Relaxed structures from a DFT study of Mn substituting for Ni at the Σ5 (310)[001] symmetric tilt grain boundary in CsCl-type NiAl

They can include metastable forms and reference structures, such as a clean host or a free molecule. Learned potentials proposed many of the starting structures, and made any amorphous part.

A bicrystal and its third vector (Al84MnNi83, net moment 3.5 μB), relaxed in r2SCAN:
168
Lattice="8.5913 0 0 0 9.056 0 0 0 26.2026" pbc="T T T"
Ni 0.002 1.009 0
Ni 2.867 1.01 0
Ni 5.728 1.01 0
Al 1.434 5.391 0
Al 4.298 5.391 0
Al 7.161 5.391 0
Ni 0.002 7.189 1.181
Ni 2.866 7.189 1.181
Ni 5.73 7.189 1.181
Al 1.434 2.707 1.273
Al 4.298 2.708 1.273
Al 7.161 2.707 1.273
Al 1.434 9.05 1.85
Al 7.161 9.05 1.85
Al 4.298 9.05 1.85
Ni 0.002 4.566 2.003
Ni 2.865 4.567 2.006
Ni 5.73 4.567 2.006
Al 1.433 6.333 2.916
Al 4.298 6.333 2.916
Al 7.162 6.333 2.916
Ni 0.002 1.76 2.96
Ni 2.865 1.761 2.961
Ni 5.73 1.761 2.961
Ni 0.002 8.165 3.735
Ni 2.864 8.166 3.736
Ni 5.731 8.166 3.736
Al 1.433 3.616 3.848
Al 4.297 3.616 3.848
Al 7.162 3.616 3.848
Al 1.432 0.884 4.731
Al 4.297 0.885 4.731
Al 7.163 0.884 4.731
Ni 0.002 5.429 4.732
Ni 2.864 5.43 4.733
Ni 5.731 5.43 4.733
Al 1.431 7.257 5.593
Al 4.297 7.257 5.588
Al 7.164 7.257 5.593
Ni 0.002 2.692 5.674
Ni 2.863 2.693 5.67
Ni 5.732 2.693 5.67
Al 1.432 4.519 6.544
Al 4.297 4.516 6.541
Al 7.163 4.519 6.544
Ni 2.864 9.049 6.522
Ni 5.731 9.049 6.522
Ni 0.002 9.052 6.533
Ni 2.867 6.345 7.4
Ni 5.728 6.345 7.399
Ni 0.002 6.35 7.415
Al 1.436 1.786 7.475
Al 4.297 1.79 7.466
Al 7.158 1.786 7.475
Al 1.436 8.159 8.333
Al 4.297 8.16 8.319
Al 7.159 8.159 8.333
Ni 0.001 3.603 8.362
Ni 2.863 3.604 8.357
Ni 5.731 3.604 8.357
Al 1.434 5.421 9.238
Al 4.297 5.409 9.234
Al 7.161 5.421 9.237
Ni 0.001 0.897 9.306
Ni 2.891 0.895 9.312
Ni 5.703 0.895 9.313
Ni 0.002 7.275 10.123
Ni 2.889 7.259 10.085
Ni 5.706 7.259 10.084
Al 1.434 2.706 10.177
Al 4.297 2.714 10.181
Al 7.16 2.706 10.177
Al 1.487 0 11.106
Al 7.107 0 11.106
Ni 0.001 4.471 11.096
Ni 2.857 4.473 11.095
Ni 5.737 4.473 11.095
Al 4.297 9.039 11.216
Al 4.297 6.343 11.824
Al 1.448 6.351 11.82
Al 7.146 6.351 11.82
Ni 0.001 1.793 11.912
Ni 2.87 1.84 11.919
Ni 5.723 1.84 11.919
Al 1.426 3.627 13.103
Al 7.17 3.627 13.102
Al 4.298 3.655 13.103
Ni 2.858 8.071 13.101
Ni 5.737 8.071 13.102
Mn 0.002 8.31 13.102
Ni 0.003 1.792 14.295
Ni 2.872 1.84 14.288
Ni 5.725 1.84 14.288
Al 4.298 6.343 14.381
Al 1.45 6.351 14.385
Al 7.147 6.351 14.385
Al 4.298 9.039 14.989
Al 1.489 -0.001 15.099
Al 7.108 -0.001 15.099
Ni 0.003 4.47 15.109
Ni 2.858 4.472 15.11
Ni 5.738 4.472 15.11
Al 1.436 2.706 16.028
Al 4.298 2.714 16.025
Al 7.161 2.706 16.029
Ni 0.003 7.274 16.082
Ni 2.89 7.258 16.122
Ni 5.706 7.258 16.122
Ni 0.003 0.897 16.9
Ni 2.892 0.894 16.893
Ni 5.705 0.894 16.893
Al 1.435 5.421 16.967
Al 4.298 5.409 16.971
Al 7.162 5.421 16.967
Ni 0.003 3.604 17.843
Ni 2.864 3.604 17.848
Ni 5.733 3.605 17.848
Al 1.436 8.158 17.871
Al 4.298 8.158 17.886
Al 7.16 8.158 17.871
Al 1.438 1.786 18.729
Al 4.298 1.79 18.738
Al 7.159 1.786 18.729
Ni 0.003 6.349 18.789
Ni 2.867 6.344 18.806
Ni 5.729 6.344 18.805
Al 1.432 4.519 19.66
Al 4.298 4.516 19.663
Al 7.164 4.519 19.66
Ni 2.865 9.048 19.682
Ni 5.732 9.048 19.682
Ni 0.002 9.052 19.671
Ni 0.002 2.693 20.529
Ni 2.864 2.694 20.533
Ni 5.732 2.694 20.533
Al 1.431 7.256 20.61
Al 4.298 7.256 20.615
Al 7.165 7.256 20.61
Al 1.432 0.885 21.472
Al 4.298 0.886 21.473
Al 7.164 0.885 21.472
Ni 0.002 5.429 21.471
Ni 2.864 5.43 21.47
Ni 5.731 5.43 21.47
Al 1.433 3.616 22.355
Al 4.298 3.617 22.355
Al 7.162 3.616 22.355
Ni 0.002 8.166 22.467
Ni 2.864 8.167 22.466
Ni 5.731 8.167 22.466
Ni 0.002 1.761 23.242
Ni 2.866 1.762 23.241
Ni 5.73 1.762 23.241
Al 1.433 6.333 23.286
Al 4.298 6.333 23.287
Al 7.162 6.333 23.286
Ni 0.002 4.567 24.2
Ni 2.865 4.568 24.197
Ni 5.73 4.568 24.197
Al 1.434 9.05 24.353
Al 7.161 9.05 24.353
Al 4.298 9.05 24.352
Al 1.434 2.707 24.93
Al 4.298 2.708 24.93
Al 7.161 2.707 24.93
Ni 0.002 7.189 25.022
Ni 2.866 7.189 25.021
Ni 5.73 7.189 25.021

A bicrystal and its third vector (Al28MnNi27, net moment 3.4 μB), relaxed in r2SCAN:
56
Lattice="2.8638 0 0 0 9.056 0.0002 -0.0002 0.0007 26.3096" pbc="T T T"
Ni 0.001 1.012 0.001
Al 1.433 5.4 0.001
Ni 0.001 7.198 1.184
Al 1.433 2.713 1.271
Al 1.433 0 1.854
Ni 0.001 4.575 2
Al 1.433 6.338 2.921
Ni 0.001 1.769 2.959
Ni 0.001 8.169 3.745
Al 1.433 3.627 3.842
Al 1.433 0.892 4.726
Ni 0.001 5.432 4.74
Al 1.433 7.255 5.602
Ni 0.001 2.707 5.655
Ni 0.001 9.055 6.514
Al 1.433 4.523 6.551
Ni 0.001 6.341 7.428
Al 1.433 1.804 7.452
Al 1.433 8.164 8.322
Ni 0.001 3.609 8.372
Ni 0.001 0.935 9.27
Al 1.433 5.409 9.261
Ni 0.001 7.244 10.098
Al 1.433 2.721 10.203
Al 1.433 0.01 11.031
Ni 0.001 4.474 11.144
Al 1.433 6.373 11.861
Ni 0.001 1.802 11.952
Al 1.433 3.621 13.156
Mn 0.001 8.37 13.155
Ni 0.001 1.801 14.358
Al 1.433 6.372 14.45
Ni 0.001 4.473 15.167
Al 1.433 0.009 15.28
Al 1.433 2.72 16.108
Ni 0.001 7.243 16.214
Ni 0.001 0.934 17.041
Al 1.433 5.408 17.051
Ni 0.001 3.608 17.939
Al 1.433 8.163 17.989
Al 1.433 1.804 18.859
Ni 0.001 6.34 18.883
Al 1.433 4.522 19.76
Ni 0.001 9.054 19.798
Ni 0.001 2.707 20.656
Al 1.433 7.254 20.709
Al 1.433 0.892 21.585
Ni 0.001 5.432 21.571
Al 1.433 3.627 22.469
Ni 0.001 8.169 22.566
Ni 0.001 1.769 23.352
Al 1.433 6.338 23.39
Ni 0.001 4.575 24.311
Al 1.433 0 24.457
Al 1.433 2.713 25.04
Ni 0.001 7.197 25.126
